Relaxed crystal structures

ZnNiAs2O7 (P21/c), relaxed in r2SCAN+U:
{"group": "P2_1/c", "cell": {"a": 7.173, "b": 8.508, "c": 9.54, "beta": 113.97}, "sites": [["Zn", "4e", 0.2337, 0.0666, 0.1135], ["Ni", "4e", 0.3089, 0.0647, 0.6773], ["As", "4e", 0.0509, 0.7367, 0.735], ["As", "4e", 0.4753, 0.7253, 0.0368], ["O", "4e", 0.022, 0.595, 0.6054], ["O", "4e", 0.1123, 0.5907, 0.1881], ["O", "4e", 0.1505, 0.2451, 0.7172], ["O", "4e", 0.2372, 0.6652, 0.9062], ["O", "4e", 0.3687, 0.2397, 0.5551], ["O", "4e", 0.4547, 0.6014, 0.6143], ["O", "4e", 0.4781, 0.0742, 0.3409]]}

Fe5O(PO4)3 (P21/m), relaxed in r2SCAN+U:
{"group": "P2_1/m", "cell": {"a": 8.51, "b": 6.219, "c": 9.781, "beta": 95.27}, "sites": [["Fe", "2e", 0.0872, 0.25, 0.1197], ["Fe", "2e", 0.2669, 0.25, 0.5635], ["Fe", "2e", 0.3459, 0.25, 0.9145], ["Fe", "4f", 0.393, 0.0024, 0.2338], ["P", "2e", 0.6142, 0.25, 0.4839], ["P", "2e", 0.684, 0.25, 0.0839], ["P", "2e", 0.9814, 0.25, 0.7849], ["O", "2e", 0.0749, 0.25, 0.6621], ["O", "2e", 0.0982, 0.25, 0.9181], ["O", "2e", 0.3128, 0.25, 0.1183], ["O", "2e", 0.4597, 0.25, 0.386], ["O", "2e", 0.552, 0.25, 0.6341], ["O", "2e", 0.6158, 0.25, 0.9309], ["O", "2e", 0.8632, 0.25, 0.0971], ["O", "4f", 0.123, 0.5444, 0.2098], ["O", "4f", 0.2883, 0.5511, 0.53], ["O", "4f", 0.3773, 0.5479, 0.8467]]}

Na2FeF5 (C2/c), relaxed in r2SCAN+U:
{"group": "C2/c", "cell": {"a": 11.516, "b": 5.398, "c": 7.442, "beta": 113.36}, "sites": [["Na", "8f", 0.1393, 0.5006, 0.2575], ["Fe", "4a", 0, 0, 0], ["F", "4e", 0, 0.8475, 0.25], ["F", "8f", 0.0713, 0.3059, 0.4613], ["F", "8f", 0.1647, 0.1358, 0.1354]]}

KVO2(SO4) (P212121), relaxed in r2SCAN+U:
{"group": "P2_12_12_1", "cell": {"a": 5.433, "b": 8.311, "c": 11.107}, "sites": [["K", "4a", 0.029, 0.191, 0.1382], ["V", "4a", 0.034, 0.6544, 0.938], ["S", "4a", 0.0348, 0.0508, 0.7892], ["O", "4a", 0.0119, 0.9893, 0.4941], ["O", "4a", 0.0116, 0.1482, 0.8963], ["O", "4a", 0.1152, 0.8867, 0.8106], ["O", "4a", 0.1643, 0.2903, 0.4904], ["O", "4a", 0.1994, 0.5569, 0.7853], ["O", "4a", 0.2115, 0.1273, 0.6988]]}

BaMnTeO6 (P312), relaxed in r2SCAN+U:
{"group": "P312", "cell": {"a": 5.115, "c": 5.824}, "sites": [["Ba", "1a", 0, 0, 0], ["Mn", "1d", "1/3", "2/3", 0.5], ["Te", "1f", "2/3", "1/3", 0.5], ["O", "6l", 0.0028, 0.386, 0.6854]]}

BaGeTeO6 (P312), relaxed in r2SCAN+U:
{"group": "P312", "cell": {"a": 5.11, "c": 5.848}, "sites": [["Ba", "1a", 0, 0, 0], ["Ge", "1d", "1/3", "2/3", 0.5], ["Te", "1f", "2/3", "1/3", 0.5], ["O", "6l", 0.0039, 0.3885, 0.6856]]}

MnAsO4·H2O (C2/c), relaxed in r2SCAN+U:
{"group": "C2/c", "cell": {"a": 6.995, "b": 7.906, "c": 7.485, "beta": 111.78}, "sites": [["Mn", "4c", 0.25, 0.25, 0], ["H", "8f", 0.0827, 0.0324, 0.7004], ["As", "4e", 0, 0.4303, 0.25], ["O", "4e", 0, 0.8932, 0.25], ["O", "8f", 0.0278, 0.3089, 0.077], ["O", "8f", 0.2154, 0.4505, 0.8462]]}

KVO2(SO4) (P21/c), relaxed in r2SCAN+U:
{"group": "P2_1/c", "cell": {"a": 6.185, "b": 5.98, "c": 16.126, "beta": 105.24}, "sites": [["K", "4e", 0.6968, 0.3408, 0.202], ["V", "4e", 0.3174, 0.7978, 0.0835], ["S", "4e", 0.8162, -0.0986, 0.0877], ["O", "4e", 0.626, 0.737, 0.0701], ["O", "4e", 0.9817, 0.8032, 0.0461], ["O", "4e", 0.2678, 0.8823, 0.9554], ["O", "4e", 0.3688, 0.0113, 0.1456], ["O", "4e", 0.324, 0.5816, 0.1439], ["O", "4e", 0.9046, -0.0627, 0.1789]]}
